Relaxed point defects in Sc2InO (Cmcm)

Each is one defect in a periodic cell, named by the atoms that it adds and removes. Nearby atoms may have rearranged, and its site needn't be the most stable one. Unless it was free, the lattice is the bulk crystal's, which may come from another functional.

One Sc vacancy (In12O12Sc23), relaxed in r2SCAN:
47
Lattice="-4.2255 0 -8.4745 -6.3383 7.8167 0 6.3383 7.8167 0" pbc="T T T"
Sc -4.226 1.287 -7.415
O -4.226 3.389 -7.415
Sc -6.303 3.863 -7.43
Sc -2.148 3.863 -7.4
In -8.483 6.612 -7.42
In -4.226 6.581 -7.415
In 0.032 6.612 -7.411
Sc -6.38 9.087 -7.402
Sc -2.071 9.087 -7.428
O -6.462 11.11 -7.395
O -1.989 11.11 -7.436
Sc -2.262 11.712 -5.451
Sc 0.132 3.888 -5.394
O -0.06 12.2 -5.352
In -2.141 1.164 -5.276
Sc -4.219 3.912 -5.288
O -2.055 4.383 -5.294
Sc -6.389 6.465 -5.319
Sc -2.058 6.455 -5.297
Sc 2.106 6.491 -5.27
In -4.209 8.894 -5.279
In 0.012 8.987 -5.286
O -4.229 12.29 -5.07
Sc -0.041 11.673 -3.279
O 0.029 3.398 -3.213
Sc -2.113 3.855 -3.178
In -4.227 6.648 -3.248
Sc -6.322 9.134 -3.207
Sc -2.113 9.135 -3.178
O -2.113 11.21 -3.178
In -2.113 14.515 -3.178
O -4.254 3.398 -3.143
In 0.001 6.648 -3.108
Sc 2.097 9.134 -3.149
Sc -4.185 11.673 -3.077
O 0.004 12.29 -1.286
Sc -0.006 3.912 -1.068
O -2.171 4.383 -1.062
Sc -2.168 6.455 -1.059
In -0.017 8.894 -1.077
In -4.238 8.987 -1.07
In 4.253 8.98 -1.08
Sc 0.007 14.308 -1.086
O 2.172 4.383 -1.003
Sc 2.163 6.465 -1.037
Sc 1.981 11.705 -0.962
Sc -1.964 11.712 -0.905

One In vacancy (In11O12Sc24), relaxed in r2SCAN:
47
Lattice="-4.2255 0 -8.4745 -6.3383 7.8167 0 6.3383 7.8167 0" pbc="T T T"
Sc -4.226 1.296 -7.415
O -4.226 3.417 -7.415
Sc -6.349 3.834 -7.411
Sc -2.103 3.834 -7.42
In -8.39 6.631 -7.407
In -0.061 6.631 -7.424
Sc -6.303 9.131 -7.412
Sc -2.148 9.131 -7.418
O -6.328 11.207 -7.421
O -2.123 11.207 -7.409
Sc -4.226 11.712 -7.415
In -2.105 1.197 -5.3
Sc -4.225 3.83 -5.281
Sc -0.004 3.917 -5.296
O -2.146 4.42 -5.341
Sc -6.302 6.492 -5.283
Sc -2.152 6.496 -5.303
Sc 2.111 6.504 -5.313
In -4.224 9.006 -5.279
In -0.012 9.015 -5.301
Sc -2.109 11.748 -5.286
O -4.228 12.24 -5.312
O 0.035 12.235 -5.327
O -4.214 3.405 -3.167
O -0.011 3.405 -3.189
Sc -2.113 3.933 -3.178
In -4.213 6.585 -3.16
In -0.012 6.585 -3.196
Sc -6.337 9.131 -3.181
Sc -2.113 9.148 -3.178
Sc 2.111 9.131 -3.175
O -2.113 11.237 -3.178
Sc -4.232 11.711 -3.191
Sc 0.007 11.711 -3.165
In -2.113 14.427 -3.178
Sc -0.001 3.83 -1.075
Sc -2.074 6.496 -1.053
Sc 2.076 6.492 -1.073
In -4.214 9.015 -1.055
In -0.001 9.006 -1.077
In 4.217 9.013 -1.055
Sc -2.116 11.748 -1.07
Sc 2.117 11.733 -1.06
O -2.08 4.42 -1.015
O 2.078 4.418 -1.029
O 0.002 12.24 -1.044
Sc 0.002 14.321 -1.043
